Relaxed structures from a DFT study of these cases:
- a 2-atom Pt cluster on bare θ-TaN(0001), ending in Ta
- a single Pt adatom on bare θ-TaN(0001), ending in Ta
- a 3-atom Pt cluster on bare θ-TaN(0001), ending in Ta
- a 4-atom Pt cluster on bare θ-TaN(0001), ending in Ta
- a 5-atom Pt cluster on bare θ-TaN(0001), ending in Ta
- a 6-atom Pt cluster on bare θ-TaN(0001), ending in Ta

They can include metastable forms and reference structures, such as a clean host or a free molecule. Learned potentials proposed many of the starting structures, and made any amorphous part.

A slab (N36Pt5Ta48), relaxed in RPBE with the first 36 atoms held:
89
Lattice="10.1499 0 0 -5.0749 8.79 0 0 0 27.1" pbc="T T F"
Ta 0 0 2
Ta 5.075 0 2
Ta 2.537 1.465 2
Ta 7.612 1.465 2
Ta 0 2.93 2
Ta 5.075 2.93 2
Ta -2.538 4.395 2
Ta 2.537 4.395 2
Ta 0 5.86 2
Ta 5.075 5.86 2
Ta -2.538 7.325 2
Ta 2.537 7.325 2
N 3.383 0 3.44
N 8.458 0 3.44
N 0.846 1.465 3.44
N 5.921 1.465 3.44
N -1.692 2.93 3.44
N 3.383 2.93 3.44
N 0.846 4.395 3.44
N 5.921 4.395 3.44
N -1.692 5.86 3.44
N 3.383 5.86 3.44
N -4.229 7.325 3.44
N 0.846 7.325 3.44
Ta 0 0 4.88
Ta 5.075 0 4.88
Ta 2.537 1.465 4.88
Ta 7.612 1.465 4.88
Ta 0 2.93 4.88
Ta 5.075 2.93 4.88
Ta -2.538 4.395 4.88
Ta 2.537 4.395 4.88
Ta 0 5.86 4.88
Ta 5.075 5.86 4.88
Ta -2.538 7.325 4.88
Ta 2.537 7.325 4.88
N 3.382 0 6.345
N 8.457 0 6.344
N 0.847 1.465 6.349
N 5.921 1.465 6.349
N -1.692 2.932 6.345
N 3.383 2.928 6.345
N 0.846 4.395 6.349
N 5.922 4.395 6.349
N -1.693 5.86 6.345
N 3.382 5.86 6.344
N -4.229 7.325 6.349
N 0.846 7.325 6.346
Ta -0.001 -0.001 7.81
Ta 5.075 0 7.808
Ta 2.537 1.463 7.815
Ta 7.612 1.467 7.809
Ta 0.002 2.93 7.811
Ta 5.077 2.93 7.811
Ta -2.538 4.397 7.815
Ta 2.537 4.393 7.809
Ta 0 5.86 7.808
Ta 5.074 5.861 7.81
Ta -2.541 7.325 7.813
Ta 2.535 7.325 7.809
N -1.691 2.936 9.241
N 3.384 2.924 9.241
N -1.69 5.867 9.244
N 3.37 5.864 9.242
N 0.842 7.325 9.247
N -1.69 8.783 9.244
N 3.37 8.786 9.242
N 0.841 1.462 9.267
N 5.922 1.459 9.265
N 0.847 4.401 9.265
N 5.916 4.398 9.267
N 5.905 7.325 9.262
Ta 7.636 1.462 10.737
Ta -0.032 2.918 10.747
Ta 5.043 2.942 10.747
Ta 2.561 4.398 10.737
Ta -0.01 5.878 10.742
Ta 5.026 5.869 10.742
Ta 2.518 7.325 10.738
Ta -0.01 8.772 10.742
Ta 5.026 8.781 10.742
Ta 2.578 1.444 10.759
Ta -2.497 4.416 10.759
Ta -2.497 7.325 10.758
Pt 5.992 1.528 12.709
Pt 0.917 4.332 12.709
Pt 0.915 1.387 12.765
Pt 5.99 4.473 12.765
Pt -4.154 7.325 12.76

A slab (N36Pt5Ta48, net moment 4 μB), relaxed in r2SCAN+rVV10 with the first 36 atoms held:
89
Lattice="10.1499 0 0 -5.0749 8.79 0 0 0 27.1" pbc="T T F"
Ta 0 0 2
Ta 5.075 0 2
Ta 2.537 1.465 2
Ta 7.612 1.465 2
Ta 0 2.93 2
Ta 5.075 2.93 2
Ta -2.538 4.395 2
Ta 2.537 4.395 2
Ta 0 5.86 2
Ta 5.075 5.86 2
Ta -2.538 7.325 2
Ta 2.537 7.325 2
N 3.383 0 3.44
N 8.458 0 3.44
N 0.846 1.465 3.44
N 5.921 1.465 3.44
N -1.692 2.93 3.44
N 3.383 2.93 3.44
N 0.846 4.395 3.44
N 5.921 4.395 3.44
N -1.692 5.86 3.44
N 3.383 5.86 3.44
N -4.229 7.325 3.44
N 0.846 7.325 3.44
Ta 0 0 4.88
Ta 5.075 0 4.88
Ta 2.537 1.465 4.88
Ta 7.612 1.465 4.88
Ta 0 2.93 4.88
Ta 5.075 2.93 4.88
Ta -2.538 4.395 4.88
Ta 2.537 4.395 4.88
Ta 0 5.86 4.88
Ta 5.075 5.86 4.88
Ta -2.538 7.325 4.88
Ta 2.537 7.325 4.88
N 3.383 0.003 6.321
N 0.846 1.467 6.324
N 5.922 1.464 6.32
N 3.385 2.932 6.32
N 8.457 2.929 6.324
N 0.845 4.395 6.325
N 5.923 4.395 6.32
N -1.693 5.862 6.321
N 3.382 5.857 6.32
N -4.228 7.327 6.318
N 0.844 7.324 6.325
N 3.382 8.787 6.32
Ta -0.001 0.001 7.764
Ta 5.075 -0.001 7.769
Ta 2.539 1.471 7.768
Ta 7.614 1.459 7.769
Ta -0.003 2.929 7.772
Ta 5.08 2.93 7.764
Ta -2.537 4.396 7.768
Ta 2.536 4.394 7.773
Ta -0.003 5.86 7.771
Ta 5.077 5.86 7.757
Ta -2.537 7.332 7.766
Ta 2.535 7.318 7.768
N 3.382 0.017 9.173
N 0.847 1.463 9.197
N 5.923 1.463 9.169
N 3.41 2.94 9.178
N 8.442 2.922 9.207
N 0.836 4.39 9.204
N 5.924 4.403 9.168
N 3.395 5.847 9.17
N -1.712 5.881 9.172
N -4.228 7.327 9.168
N 0.836 7.322 9.201
N 3.384 8.767 9.164
Ta -0.019 2.925 10.65
Ta 5.12 2.936 10.645
Ta 5.083 5.868 10.62
Ta -2.57 7.375 10.649
Ta 5.066 0.024 10.67
Ta 7.586 1.403 10.662
Ta 2.585 1.487 10.661
Ta 2.577 4.379 10.679
Ta 7.585 4.434 10.663
Ta -0.063 5.864 10.657
Ta 2.569 7.298 10.663
Ta 5.066 8.752 10.654
Pt 0.893 1.407 12.59
Pt 8.325 2.904 12.596
Pt 0.858 4.403 12.637
Pt 0.908 7.322 12.56
Pt -0.07 2.866 14.498

A slab (N36Pt5Ta48), relaxed in RPBE with the first 36 atoms held:
89
Lattice="10.1499 0 0 -5.0749 8.79 0 0 0 27.1" pbc="T T F"
Ta 0 0 2
Ta 5.075 0 2
Ta 2.537 1.465 2
Ta 7.612 1.465 2
Ta 0 2.93 2
Ta 5.075 2.93 2
Ta -2.538 4.395 2
Ta 2.537 4.395 2
Ta 0 5.86 2
Ta 5.075 5.86 2
Ta -2.538 7.325 2
Ta 2.537 7.325 2
N 3.383 0 3.44
N 8.458 0 3.44
N 0.846 1.465 3.44
N 5.921 1.465 3.44
N -1.692 2.93 3.44
N 3.383 2.93 3.44
N 0.846 4.395 3.44
N 5.921 4.395 3.44
N -1.692 5.86 3.44
N 3.383 5.86 3.44
N -4.229 7.325 3.44
N 0.846 7.325 3.44
Ta 0 0 4.88
Ta 5.075 0 4.88
Ta 2.537 1.465 4.88
Ta 7.612 1.465 4.88
Ta 0 2.93 4.88
Ta 5.075 2.93 4.88
Ta -2.538 4.395 4.88
Ta 2.537 4.395 4.88
Ta 0 5.86 4.88
Ta 5.075 5.86 4.88
Ta -2.538 7.325 4.88
Ta 2.537 7.325 4.88
N 3.383 0.002 6.343
N 0.845 1.467 6.347
N 5.922 1.464 6.343
N -1.692 2.929 6.347
N 3.384 2.932 6.343
N 0.844 4.395 6.348
N 5.923 4.395 6.342
N -1.692 5.862 6.344
N 3.381 5.857 6.343
N -4.228 7.327 6.34
N 0.844 7.323 6.347
N 3.382 8.788 6.342
Ta -0.001 0.002 7.807
Ta 5.074 -0.001 7.81
Ta 2.538 1.471 7.811
Ta 7.614 1.46 7.813
Ta -0.003 2.929 7.821
Ta 5.079 2.93 7.807
Ta -2.536 4.396 7.812
Ta 2.536 4.394 7.817
Ta -0.003 5.86 7.818
Ta 5.076 5.86 7.8
Ta -2.537 7.33 7.809
Ta 2.535 7.319 7.811
N 3.382 0.017 9.238
N 5.922 1.464 9.234
N 3.406 2.941 9.244
N 5.924 4.403 9.233
N 3.393 5.848 9.236
N -1.708 5.879 9.244
N -4.228 7.327 9.234
N 3.384 8.768 9.232
N 0.846 1.463 9.264
N 8.443 2.922 9.277
N 0.837 4.389 9.276
N 0.837 7.322 9.265
Ta 5.065 0.026 10.748
Ta 7.585 1.41 10.748
Ta 2.584 1.482 10.743
Ta 5.116 2.938 10.727
Ta 7.584 4.435 10.748
Ta 5.081 5.866 10.701
Ta 2.565 7.3 10.747
Ta -2.569 7.371 10.734
Ta 5.065 8.749 10.735
Ta -0.018 2.921 10.756
Ta 2.574 4.382 10.764
Ta -0.051 5.865 10.754
Pt 0.912 1.36 12.726
Pt 8.29 2.905 12.733
Pt 0.905 7.36 12.698
Pt 0.869 4.396 12.782
Pt -0.076 2.831 14.673

A slab (N36Pt6Ta48), relaxed in PBEsol with the first 36 atoms held:
90
Lattice="10.1499 0 0 -5.0749 8.79 0 0 0 27.1" pbc="T T F"
Ta 0 0 2
Ta 5.075 0 2
Ta 2.537 1.465 2
Ta 7.612 1.465 2
Ta 0 2.93 2
Ta 5.075 2.93 2
Ta -2.538 4.395 2
Ta 2.537 4.395 2
Ta 0 5.86 2
Ta 5.075 5.86 2
Ta -2.538 7.325 2
Ta 2.537 7.325 2
N 3.383 0 3.44
N 8.458 0 3.44
N 0.846 1.465 3.44
N 5.921 1.465 3.44
N -1.692 2.93 3.44
N 3.383 2.93 3.44
N 0.846 4.395 3.44
N 5.921 4.395 3.44
N -1.692 5.86 3.44
N 3.383 5.86 3.44
N -4.229 7.325 3.44
N 0.846 7.325 3.44
Ta 0 0 4.88
Ta 5.075 0 4.88
Ta 2.537 1.465 4.88
Ta 7.612 1.465 4.88
Ta 0 2.93 4.88
Ta 5.075 2.93 4.88
Ta -2.538 4.395 4.88
Ta 2.537 4.395 4.88
Ta 0 5.86 4.88
Ta 5.075 5.86 4.88
Ta -2.538 7.325 4.88
Ta 2.537 7.325 4.88
N 3.384 0 6.313
N 8.457 0.001 6.317
N 0.846 1.465 6.319
N 5.922 1.465 6.317
N 3.384 2.93 6.313
N 8.457 2.929 6.317
N 0.845 4.395 6.314
N 5.92 4.395 6.319
N -1.692 5.86 6.313
N 3.383 5.861 6.313
N -4.23 7.325 6.313
N 0.846 7.325 6.319
Ta 0.002 0.001 7.756
Ta 2.538 1.465 7.755
Ta 7.612 1.465 7.763
Ta 0.002 2.929 7.756
Ta 5.075 2.932 7.756
Ta 2.537 4.395 7.752
Ta 7.61 4.396 7.756
Ta 0 5.86 7.755
Ta 5.075 5.861 7.755
Ta -2.538 7.325 7.752
Ta 2.535 7.324 7.756
Ta 0 8.788 7.756
N 0.864 1.465 9.175
N 5.908 1.465 9.174
N -1.685 2.941 9.174
N 3.375 2.937 9.153
N 0.855 4.399 9.153
N 5.911 4.411 9.175
N -1.694 5.87 9.153
N 3.382 5.85 9.153
N -4.219 7.322 9.153
N 0.836 7.309 9.176
N -1.7 8.784 9.153
N 3.389 8.779 9.174
Ta 5.015 0.001 10.633
Ta 2.548 1.465 10.638
Ta 7.613 1.466 10.643
Ta 5.015 2.928 10.633
Ta 0.029 2.983 10.633
Ta -2.507 4.447 10.633
Ta 2.538 4.395 10.62
Ta -0.006 5.851 10.638
Ta 5.069 5.869 10.638
Ta -2.538 7.326 10.62
Ta 2.568 7.274 10.633
Ta 5.103 8.738 10.633
Pt 0.712 1.466 12.549
Pt 5.988 4.28 12.549
Pt 0.912 7.44 12.549
Pt 8.458 0.001 12.637
Pt 5.921 1.466 12.637
Pt -1.691 2.932 12.637

A slab (N36Pt6Ta48), relaxed in PBEsol with the first 36 atoms held:
90
Lattice="10.1499 0 0 -5.0749 8.79 0 0 0 27.1" pbc="T T F"
Ta 0 0 2
Ta 5.075 0 2
Ta 2.537 1.465 2
Ta 7.612 1.465 2
Ta 0 2.93 2
Ta 5.075 2.93 2
Ta -2.538 4.395 2
Ta 2.537 4.395 2
Ta 0 5.86 2
Ta 5.075 5.86 2
Ta -2.538 7.325 2
Ta 2.537 7.325 2
N 3.383 0 3.44
N 8.458 0 3.44
N 0.846 1.465 3.44
N 5.921 1.465 3.44
N -1.692 2.93 3.44
N 3.383 2.93 3.44
N 0.846 4.395 3.44
N 5.921 4.395 3.44
N -1.692 5.86 3.44
N 3.383 5.86 3.44
N -4.229 7.325 3.44
N 0.846 7.325 3.44
Ta 0 0 4.88
Ta 5.075 0 4.88
Ta 2.537 1.465 4.88
Ta 7.612 1.465 4.88
Ta 0 2.93 4.88
Ta 5.075 2.93 4.88
Ta -2.538 4.395 4.88
Ta 2.537 4.395 4.88
Ta 0 5.86 4.88
Ta 5.075 5.86 4.88
Ta -2.538 7.325 4.88
Ta 2.537 7.325 4.88
N 8.459 0.002 6.315
N 0.846 1.466 6.315
N 5.92 1.462 6.318
N -1.692 2.932 6.317
N 3.383 2.928 6.312
N 0.846 4.395 6.316
N 5.92 4.395 6.316
N -1.692 5.859 6.317
N 3.383 5.862 6.312
N -4.23 7.328 6.318
N 0.846 7.325 6.315
N -1.691 8.788 6.315
Ta 2.537 4.395 7.749
Ta 0 0.004 7.76
Ta 2.539 1.462 7.753
Ta 7.611 1.466 7.758
Ta 0.002 2.932 7.757
Ta 5.074 2.925 7.753
Ta 7.609 4.395 7.76
Ta 0.002 5.858 7.757
Ta 5.074 5.865 7.753
Ta -2.539 7.324 7.758
Ta 2.539 7.328 7.753
Ta 0 8.787 7.76
N 3.368 2.924 9.146
N 3.368 5.867 9.146
N 8.459 0.003 9.152
N 5.912 1.446 9.181
N 0.863 1.474 9.158
N -1.682 2.933 9.179
N 0.863 4.395 9.153
N 5.896 4.395 9.172
N -1.683 5.857 9.179
N -4.238 7.345 9.181
N 0.863 7.316 9.159
N -1.691 8.788 9.152
Ta 7.643 1.433 10.633
Ta 2.538 1.46 10.618
Ta 0.039 2.92 10.639
Ta 5.007 2.926 10.617
Ta 2.547 4.395 10.608
Ta 7.606 4.395 10.626
Ta 0.039 5.87 10.639
Ta 5.007 5.864 10.617
Ta 2.538 7.33 10.619
Ta -2.506 7.358 10.633
Ta -0.003 0.046 10.651
Ta -0.003 8.744 10.651
Pt 5.949 1.526 12.547
Pt 5.949 7.264 12.546
Pt -1.64 2.945 12.588
Pt 5.84 4.395 12.611
Pt -1.64 5.846 12.588
Pt 7.572 4.396 14.534

A slab (N36Pt6Ta48), relaxed in PBEsol with the first 36 atoms held:
90
Lattice="10.1499 0 0 -5.0749 8.79 0 0 0 27.1" pbc="T T F"
Ta 0 0 2
Ta 5.075 0 2
Ta 2.537 1.465 2
Ta 7.612 1.465 2
Ta 0 2.93 2
Ta 5.075 2.93 2
Ta -2.538 4.395 2
Ta 2.537 4.395 2
Ta 0 5.86 2
Ta 5.075 5.86 2
Ta -2.538 7.325 2
Ta 2.537 7.325 2
N 3.383 0 3.44
N 8.458 0 3.44
N 0.846 1.465 3.44
N 5.921 1.465 3.44
N -1.692 2.93 3.44
N 3.383 2.93 3.44
N 0.846 4.395 3.44
N 5.921 4.395 3.44
N -1.692 5.86 3.44
N 3.383 5.86 3.44
N -4.229 7.325 3.44
N 0.846 7.325 3.44
Ta 0 0 4.88
Ta 5.075 0 4.88
Ta 2.537 1.465 4.88
Ta 7.612 1.465 4.88
Ta 0 2.93 4.88
Ta 5.075 2.93 4.88
Ta -2.538 4.395 4.88
Ta 2.537 4.395 4.88
Ta 0 5.86 4.88
Ta 5.075 5.86 4.88
Ta -2.538 7.325 4.88
Ta 2.537 7.325 4.88
N 8.457 0.001 6.314
N 0.845 1.465 6.311
N 5.918 1.464 6.317
N -1.693 2.932 6.314
N 3.382 2.929 6.314
N 0.847 4.397 6.316
N 5.92 4.395 6.317
N -1.689 5.858 6.319
N 3.383 5.862 6.318
N -4.229 7.324 6.317
N 0.847 7.325 6.316
N -1.691 8.788 6.315
Ta 0 2.932 7.748
Ta 10.148 0.001 7.751
Ta 2.537 1.463 7.751
Ta 7.61 1.466 7.753
Ta 5.071 2.927 7.754
Ta -2.537 4.396 7.759
Ta 2.538 4.396 7.757
Ta 0.005 5.861 7.761
Ta 5.075 5.861 7.757
Ta -2.536 7.32 7.757
Ta 2.539 7.33 7.76
Ta -0.002 8.788 7.758
N -1.681 2.929 9.147
N 8.461 0.014 9.151
N 0.845 1.476 9.152
N 5.911 1.457 9.179
N 3.365 2.917 9.153
N 0.854 4.387 9.153
N 5.911 4.389 9.173
N -1.668 5.85 9.192
N 3.376 5.867 9.189
N -4.23 7.337 9.171
N 0.852 7.33 9.156
N -1.696 8.787 9.152
Ta 0.005 0.042 10.625
Ta 2.501 1.451 10.613
Ta 7.633 1.472 10.632
Ta 0.006 2.926 10.602
Ta 5.028 2.919 10.621
Ta 7.633 4.349 10.639
Ta 2.516 4.373 10.643
Ta 0.061 5.861 10.649
Ta 5.065 5.856 10.619
Ta -2.517 7.361 10.629
Ta 2.522 7.362 10.649
Ta -0.009 8.765 10.644
Pt 5.98 1.488 12.532
Pt -1.706 5.843 12.548
Pt 5.894 4.354 12.642
Pt 3.343 5.873 12.575
Pt -4.238 7.364 12.58
Pt 5.062 5.896 14.533

A slab (N36Pt6Ta48, net moment 4 μB), relaxed in r2SCAN+rVV10 with the first 36 atoms held:
90
Lattice="10.1499 0 0 -5.0749 8.79 0 0 0 27.1" pbc="T T F"
Ta 0 0 2
Ta 5.075 0 2
Ta 2.537 1.465 2
Ta 7.612 1.465 2
Ta 0 2.93 2
Ta 5.075 2.93 2
Ta -2.538 4.395 2
Ta 2.537 4.395 2
Ta 0 5.86 2
Ta 5.075 5.86 2
Ta -2.538 7.325 2
Ta 2.537 7.325 2
N 3.383 0 3.44
N 8.458 0 3.44
N 0.846 1.465 3.44
N 5.921 1.465 3.44
N -1.692 2.93 3.44
N 3.383 2.93 3.44
N 0.846 4.395 3.44
N 5.921 4.395 3.44
N -1.692 5.86 3.44
N 3.383 5.86 3.44
N -4.229 7.325 3.44
N 0.846 7.325 3.44
Ta 0 0 4.88
Ta 5.075 0 4.88
Ta 2.537 1.465 4.88
Ta 7.612 1.465 4.88
Ta 0 2.93 4.88
Ta 5.075 2.93 4.88
Ta -2.538 4.395 4.88
Ta 2.537 4.395 4.88
Ta 0 5.86 4.88
Ta 5.075 5.86 4.88
Ta -2.538 7.325 4.88
Ta 2.537 7.325 4.88
N 3.384 0 6.319
N 8.457 0.001 6.324
N 0.846 1.465 6.325
N 5.922 1.465 6.324
N 3.384 2.93 6.319
N 8.457 2.929 6.324
N 0.845 4.395 6.319
N 5.92 4.395 6.325
N -1.692 5.86 6.319
N 3.383 5.861 6.319
N -4.23 7.325 6.319
N 0.846 7.325 6.325
Ta 0.001 0.002 7.767
Ta 2.538 1.465 7.765
Ta 7.612 1.465 7.778
Ta 0.001 2.928 7.767
Ta 5.076 2.932 7.767
Ta 2.537 4.395 7.762
Ta 7.61 4.395 7.767
Ta -0.001 5.859 7.765
Ta 5.074 5.861 7.765
Ta -2.538 7.325 7.762
Ta 2.535 7.325 7.767
Ta 0.001 8.788 7.767
N 0.865 1.465 9.195
N 5.909 1.465 9.197
N -1.686 2.941 9.197
N 3.377 2.937 9.167
N 0.854 4.396 9.167
N 5.911 4.411 9.195
N -1.695 5.868 9.167
N 3.38 5.852 9.168
N -4.221 7.324 9.168
N 0.836 7.309 9.195
N -1.697 8.783 9.168
N 3.389 8.78 9.197
Ta 2.537 4.395 10.647
Ta -2.538 7.325 10.647
Ta 2.552 1.465 10.662
Ta 7.612 1.466 10.674
Ta 5.012 2.931 10.659
Ta 0.032 2.984 10.658
Ta -2.507 4.45 10.659
Ta -0.008 5.847 10.662
Ta 5.067 5.873 10.662
Ta 2.567 7.27 10.659
Ta -5.043 8.736 10.659
Ta -0.063 8.789 10.659
Pt 0.732 1.465 12.576
Pt 5.978 4.296 12.576
Pt 0.901 7.421 12.576
Pt 5.901 1.465 12.666
Pt -1.68 2.95 12.666
Pt 3.393 8.773 12.666

A slab (N36Pt6Ta48), relaxed in RPBE with the first 36 atoms held:
90
Lattice="10.1499 0 0 -5.0749 8.79 0 0 0 27.1" pbc="T T F"
Ta 0 0 2
Ta 5.075 0 2
Ta 2.537 1.465 2
Ta 7.612 1.465 2
Ta 0 2.93 2
Ta 5.075 2.93 2
Ta -2.538 4.395 2
Ta 2.537 4.395 2
Ta 0 5.86 2
Ta 5.075 5.86 2
Ta -2.538 7.325 2
Ta 2.537 7.325 2
N 3.383 0 3.44
N 8.458 0 3.44
N 0.846 1.465 3.44
N 5.921 1.465 3.44
N -1.692 2.93 3.44
N 3.383 2.93 3.44
N 0.846 4.395 3.44
N 5.921 4.395 3.44
N -1.692 5.86 3.44
N 3.383 5.86 3.44
N -4.229 7.325 3.44
N 0.846 7.325 3.44
Ta 0 0 4.88
Ta 5.075 0 4.88
Ta 2.537 1.465 4.88
Ta 7.612 1.465 4.88
Ta 0 2.93 4.88
Ta 5.075 2.93 4.88
Ta -2.538 4.395 4.88
Ta 2.537 4.395 4.88
Ta 0 5.86 4.88
Ta 5.075 5.86 4.88
Ta -2.538 7.325 4.88
Ta 2.537 7.325 4.88
N 3.384 0 6.342
N 8.457 0.002 6.347
N 0.845 1.465 6.346
N 5.923 1.465 6.347
N 3.384 2.93 6.342
N 8.457 2.928 6.347
N 0.845 4.394 6.342
N 5.921 4.395 6.346
N -1.692 5.859 6.342
N 3.382 5.861 6.342
N -4.23 7.326 6.342
N 0.846 7.325 6.346
Ta 0 0.002 7.812
Ta 2.539 1.465 7.807
Ta 7.612 1.465 7.827
Ta 0 2.928 7.812
Ta 5.076 2.932 7.812
Ta 2.537 4.395 7.805
Ta 7.61 4.394 7.812
Ta -0.001 5.859 7.807
Ta 5.074 5.861 7.807
Ta -2.538 7.325 7.805
Ta 2.535 7.326 7.812
Ta 0.002 8.789 7.812
N 3.381 2.937 9.235
N 0.853 4.394 9.235
N -1.697 5.866 9.235
N 3.378 5.854 9.235
N -4.222 7.326 9.235
N -1.694 8.783 9.235
N 0.865 1.465 9.26
N 5.912 1.465 9.267
N -1.688 2.938 9.267
N 5.911 4.412 9.26
N 0.836 7.308 9.26
N 3.387 8.783 9.267
Ta 2.559 1.465 10.74
Ta 5.022 2.934 10.748
Ta 0.03 2.974 10.748
Ta -2.515 4.443 10.748
Ta 2.537 4.395 10.726
Ta -0.011 5.841 10.74
Ta 5.064 5.879 10.74
Ta -2.538 7.325 10.726
Ta 2.56 7.277 10.748
Ta -5.045 8.746 10.748
Ta -0.053 8.786 10.748
Ta 7.612 1.465 10.786
Pt 0.782 1.465 12.716
Pt 5.952 4.34 12.716
Pt 0.878 7.381 12.716
Pt 5.862 1.465 12.814
Pt -1.662 2.982 12.814
Pt 3.413 8.738 12.814

A slab (N36Pt6Ta48, net moment 4 μB), relaxed in r2SCAN+rVV10 with the first 36 atoms held:
90
Lattice="10.1499 0 0 -5.0749 8.79 0 0 0 27.1" pbc="T T F"
Ta 0 0 2
Ta 5.075 0 2
Ta 2.537 1.465 2
Ta 7.612 1.465 2
Ta 0 2.93 2
Ta 5.075 2.93 2
Ta -2.538 4.395 2
Ta 2.537 4.395 2
Ta 0 5.86 2
Ta 5.075 5.86 2
Ta -2.538 7.325 2
Ta 2.537 7.325 2
N 3.383 0 3.44
N 8.458 0 3.44
N 0.846 1.465 3.44
N 5.921 1.465 3.44
N -1.692 2.93 3.44
N 3.383 2.93 3.44
N 0.846 4.395 3.44
N 5.921 4.395 3.44
N -1.692 5.86 3.44
N 3.383 5.86 3.44
N -4.229 7.325 3.44
N 0.846 7.325 3.44
Ta 0 0 4.88
Ta 5.075 0 4.88
Ta 2.537 1.465 4.88
Ta 7.612 1.465 4.88
Ta 0 2.93 4.88
Ta 5.075 2.93 4.88
Ta -2.538 4.395 4.88
Ta 2.537 4.395 4.88
Ta 0 5.86 4.88
Ta 5.075 5.86 4.88
Ta -2.538 7.325 4.88
Ta 2.537 7.325 4.88
N 8.459 0.003 6.32
N 0.846 1.466 6.32
N 5.92 1.462 6.324
N -1.692 2.932 6.324
N 3.384 2.928 6.317
N 0.846 4.395 6.321
N 5.92 4.395 6.323
N -1.693 5.858 6.324
N 3.383 5.862 6.317
N -4.23 7.328 6.324
N 0.846 7.324 6.32
N -1.691 8.787 6.32
Ta 0 0.004 7.771
Ta 2.539 1.462 7.762
Ta 7.61 1.467 7.771
Ta 0.002 2.933 7.768
Ta 5.075 2.925 7.766
Ta 2.538 4.395 7.759
Ta 7.609 4.395 7.773
Ta 0.002 5.857 7.768
Ta 5.075 5.865 7.766
Ta -2.54 7.323 7.771
Ta 2.539 7.328 7.762
Ta 0 8.786 7.771
N 8.456 0.005 9.167
N 5.91 1.444 9.202
N 0.863 1.475 9.172
N -1.684 2.933 9.201
N 3.37 2.923 9.161
N 0.866 4.395 9.169
N 5.898 4.395 9.196
N -1.684 5.857 9.201
N 3.37 5.867 9.161
N -4.24 7.346 9.202
N 0.863 7.315 9.172
N -1.694 8.785 9.167
Ta 2.539 1.46 10.643
Ta 5.005 2.923 10.645
Ta 2.553 4.395 10.634
Ta 5.005 5.867 10.645
Ta 2.539 7.33 10.643
Ta -0.007 0.055 10.675
Ta 7.64 1.43 10.663
Ta 0.042 2.92 10.663
Ta 7.609 4.395 10.655
Ta 0.042 5.87 10.663
Ta -2.51 7.36 10.663
Ta -0.007 8.735 10.675
Pt 5.935 1.506 12.581
Pt -1.621 2.932 12.616
Pt 5.832 4.395 12.64
Pt -1.621 5.858 12.616
Pt 5.935 7.284 12.581
Pt 7.581 4.395 14.558

A slab (N36Pt6Ta48), relaxed in RPBE with the first 36 atoms held:
90
Lattice="10.1499 0 0 -5.0749 8.79 0 0 0 27.1" pbc="T T F"
Ta 0 0 2
Ta 5.075 0 2
Ta 2.537 1.465 2
Ta 7.612 1.465 2
Ta 0 2.93 2
Ta 5.075 2.93 2
Ta -2.538 4.395 2
Ta 2.537 4.395 2
Ta 0 5.86 2
Ta 5.075 5.86 2
Ta -2.538 7.325 2
Ta 2.537 7.325 2
N 3.383 0 3.44
N 8.458 0 3.44
N 0.846 1.465 3.44
N 5.921 1.465 3.44
N -1.692 2.93 3.44
N 3.383 2.93 3.44
N 0.846 4.395 3.44
N 5.921 4.395 3.44
N -1.692 5.86 3.44
N 3.383 5.86 3.44
N -4.229 7.325 3.44
N 0.846 7.325 3.44
Ta 0 0 4.88
Ta 5.075 0 4.88
Ta 2.537 1.465 4.88
Ta 7.612 1.465 4.88
Ta 0 2.93 4.88
Ta 5.075 2.93 4.88
Ta -2.538 4.395 4.88
Ta 2.537 4.395 4.88
Ta 0 5.86 4.88
Ta 5.075 5.86 4.88
Ta -2.538 7.325 4.88
Ta 2.537 7.325 4.88
N 8.459 0.003 6.343
N 0.846 1.466 6.342
N 5.92 1.463 6.346
N -1.693 2.932 6.346
N 3.384 2.928 6.34
N 0.846 4.395 6.343
N 5.921 4.395 6.346
N -1.693 5.858 6.346
N 3.384 5.862 6.34
N -4.23 7.327 6.346
N 0.846 7.324 6.342
N -1.691 8.787 6.343
Ta -0.001 0.003 7.813
Ta 2.539 1.462 7.805
Ta 7.61 1.467 7.815
Ta 0.002 2.932 7.81
Ta 5.075 2.926 7.812
Ta 2.538 4.395 7.802
Ta 7.609 4.395 7.821
Ta 0.001 5.858 7.81
Ta 5.075 5.864 7.812
Ta -2.54 7.323 7.815
Ta 2.539 7.328 7.805
Ta 0 8.787 7.813
N 8.455 0.005 9.234
N 0.861 1.476 9.237
N 3.372 2.923 9.231
N 0.866 4.395 9.232
N 3.372 5.867 9.231
N 0.861 7.315 9.237
N -1.695 8.785 9.234
N 5.91 1.445 9.267
N -1.685 2.934 9.269
N 5.901 4.395 9.267
N -1.685 5.856 9.269
N -4.24 7.345 9.267
Ta 2.537 1.462 10.725
Ta 0.042 2.923 10.744
Ta 5.014 2.922 10.738
Ta 2.551 4.395 10.716
Ta 0.042 5.867 10.744
Ta 5.014 5.868 10.738
Ta 2.537 7.328 10.725
Ta -0.011 0.055 10.755
Ta 7.633 1.434 10.752
Ta -2.538 4.395 10.758
Ta -2.517 7.356 10.752
Ta -0.011 8.735 10.755
Pt 5.917 1.466 12.718
Pt 5.917 7.324 12.718
Pt -1.599 2.915 12.757
Pt 5.824 4.395 12.79
Pt -1.599 5.875 12.757
Pt 7.607 4.395 14.749
